Relaxed crystal structures

Sr2Ni9Ga (Cmmm), relaxed in r2SCAN:
{"group": "Cmmm", "cell": {"a": 5.05, "b": 8.738, "c": 7.833}, "sites": [["Sr", "4k", 0, 0, 0.2394], ["Ni", "2b", 0.5, 0, 0], ["Ni", "4e", 0.25, 0.25, 0], ["Ni", "4f", 0.25, 0.25, 0.5], ["Ni", "8n", 0, 0.3301, 0.2483], ["Ga", "2c", 0.5, 0, 0.5]]}

La2Ni9Al (Cmmm), relaxed in r2SCAN:
{"group": "Cmmm", "cell": {"a": 5.027, "b": 8.545, "c": 7.983}, "sites": [["La", "4k", 0, 0, 0.2355], ["Ni", "2b", 0.5, 0, 0], ["Ni", "4e", 0.25, 0.25, 0], ["Ni", "4f", 0.25, 0.25, 0.5], ["Ni", "8n", 0, 0.331, 0.2495], ["Al", "2c", 0.5, 0, 0.5]]}

La2Ni9Sb (Cmmm), relaxed in r2SCAN:
{"group": "Cmmm", "cell": {"a": 5.05, "b": 8.715, "c": 8.091}, "sites": [["La", "4k", 0, 0, 0.2308], ["Ni", "2b", 0.5, 0, 0], ["Ni", "4e", 0.25, 0.25, 0], ["Ni", "4f", 0.25, 0.25, 0.5], ["Ni", "8n", 0, 0.3242, 0.2418], ["Sb", "2c", 0.5, 0, 0.5]]}

Y2Ni9Ga (Cmmm), relaxed in r2SCAN:
{"group": "Cmmm", "cell": {"a": 4.883, "b": 8.389, "c": 7.909}, "sites": [["Y", "4k", 0, 0, 0.2375], ["Ni", "2b", 0.5, 0, 0], ["Ni", "4e", 0.25, 0.25, 0], ["Ni", "4f", 0.25, 0.25, 0.5], ["Ni", "8n", 0, 0.3312, 0.2483], ["Ga", "2c", 0.5, 0, 0.5]]}

Sr2Ni9Ge (Cmmm), relaxed in r2SCAN:
{"group": "Cmmm", "cell": {"a": 5.097, "b": 8.631, "c": 7.829}, "sites": [["Sr", "4k", 0, 0, 0.2408], ["Ni", "2b", 0.5, 0, 0], ["Ni", "4e", 0.25, 0.25, 0], ["Ni", "4f", 0.25, 0.25, 0.5], ["Ni", "8n", 0, 0.3348, 0.2484], ["Ge", "2c", 0.5, 0, 0.5]]}

Sr2Ni9Zn (Cmmm), relaxed in r2SCAN:
{"group": "Cmmm", "cell": {"a": 4.999, "b": 8.854, "c": 7.82}, "sites": [["Sr", "4k", 0, 0, 0.2417], ["Ni", "2b", 0.5, 0, 0], ["Ni", "4e", 0.25, 0.25, 0], ["Ni", "4f", 0.25, 0.25, 0.5], ["Ni", "8n", 0, 0.3252, 0.2481], ["Zn", "2c", 0.5, 0, 0.5]]}

Sr2Ni9Sn (Cmmm), relaxed in r2SCAN:
{"group": "Cmmm", "cell": {"a": 5.032, "b": 9.003, "c": 7.968}, "sites": [["Sr", "4k", 0, 0, 0.2302], ["Ni", "2b", 0.5, 0, 0], ["Ni", "4e", 0.25, 0.25, 0], ["Ni", "4f", 0.25, 0.25, 0.5], ["Ni", "8n", 0, 0.3196, 0.2435], ["Sn", "2c", 0.5, 0, 0.5]]}

Sr2Ni9Sb (Cmmm), relaxed in r2SCAN:
{"group": "Cmmm", "cell": {"a": 5.069, "b": 8.911, "c": 7.963}, "sites": [["Sr", "4k", 0, 0, 0.2324], ["Ni", "2b", 0.5, 0, 0], ["Ni", "4e", 0.25, 0.25, 0], ["Ni", "4f", 0.25, 0.25, 0.5], ["Ni", "8n", 0, 0.3231, 0.2422], ["Sb", "2c", 0.5, 0, 0.5]]}

Ca2Ni9Ga (Cmmm), relaxed in r2SCAN:
{"group": "Cmmm", "cell": {"a": 4.897, "b": 8.52, "c": 7.841}, "sites": [["Ca", "4k", 0, 0, 0.2378], ["Ni", "2b", 0.5, 0, 0], ["Ni", "4e", 0.25, 0.25, 0], ["Ni", "4f", 0.25, 0.25, 0.5], ["Ni", "8n", 0, 0.3294, 0.248], ["Ga", "2c", 0.5, 0, 0.5]]}
